Relaxed structures from a DFT study of the gas-phase ligand exchange NbF5 + Al(C2H5)3 → Nb(C2H5)F4 + Al(C2H5)2F

They can include metastable forms and fragments. Learned potentials proposed many of the starting structures.

A free molecule (2 C, 4 F, 5 H and 1 Nb atoms, singlet), relaxed in ωB97X-D3(BJ):
12
pbc="F F F"
Nb 1.176 -0.105 0.821
C -0.838 0.276 0.284
H -1.494 -0.373 0.884
H -1.07 1.332 0.491
C -0.927 -0.048 -1.213
H -0.677 -1.101 -1.419
H -1.949 0.122 -1.588
H -0.254 0.589 -1.81
F 2.308 -0.666 -0.533
F 1.494 1.689 0.374
F 0.616 -1.871 1.115
F 1.617 0.155 2.593

The products' complex (1 Al, 6 C, 5 F, 15 H and 1 Nb atoms, singlet), relaxed in ωB97X-D3(BJ):
28
pbc="F F F"
Nb 0.613 1.542 -1.183
F 1.522 2.829 -2.144
F 1.723 1.787 0.296
F 1.517 -0.338 -1.204
F -0.505 0.114 -0.039
F -0.268 0.927 -2.703
Al 0.521 -1.383 -0.056
C -0.982 2.692 -0.423
H -0.813 3.649 -0.958
H -1.902 2.241 -0.833
C -1.058 2.884 1.089
H -0.145 3.356 1.481
H -1.185 1.918 1.599
H -1.914 3.523 1.358
C 1.435 -1.545 1.659
H 2.517 -1.374 1.505
H 1.354 -2.59 2.007
C 0.916 -0.59 2.748
H -0.16 -0.74 2.945
H 1.44 -0.724 3.709
H 1.043 0.464 2.454
C -0.349 -2.794 -1.07
H 0.399 -3.581 -1.285
H -1.089 -3.287 -0.411
C -1.024 -2.341 -2.375
H -1.512 -3.174 -2.909
H -1.797 -1.578 -2.187
H -0.3 -1.887 -3.07

The reactants' complex (1 Al, 6 C, 5 F, 15 H and 1 Nb atoms, singlet), relaxed in ωB97X-D3(BJ):
28
pbc="F F F"
Nb -2.054 1.51 0.958
F -3.109 1.382 2.46
F -2.853 -0.009 0.274
F -0.756 2.371 1.95
F -0.633 1.145 -0.305
F -2.876 2.86 0.063
Al 0.671 -0.376 -0.707
C 0.129 -1.461 0.87
H -0.644 -2.206 0.612
H 1.024 -2.054 1.137
C -0.3 -0.694 2.125
H -0.37 -1.317 3.034
H -1.357 -0.335 2.059
H 0.354 0.155 2.368
C 2.356 0.623 -0.53
H 2.343 1.478 -1.232
H 3.176 -0.025 -0.898
C 2.69 1.115 0.886
H 2.749 0.277 1.603
H 3.654 1.65 0.943
H 1.921 1.808 1.27
C 0.043 -0.936 -2.483
H 0.367 -0.2 -3.242
H 0.583 -1.867 -2.745
C -1.47 -1.178 -2.599
H -1.77 -1.564 -3.589
H -1.828 -1.903 -1.848
H -2.043 -0.25 -2.435
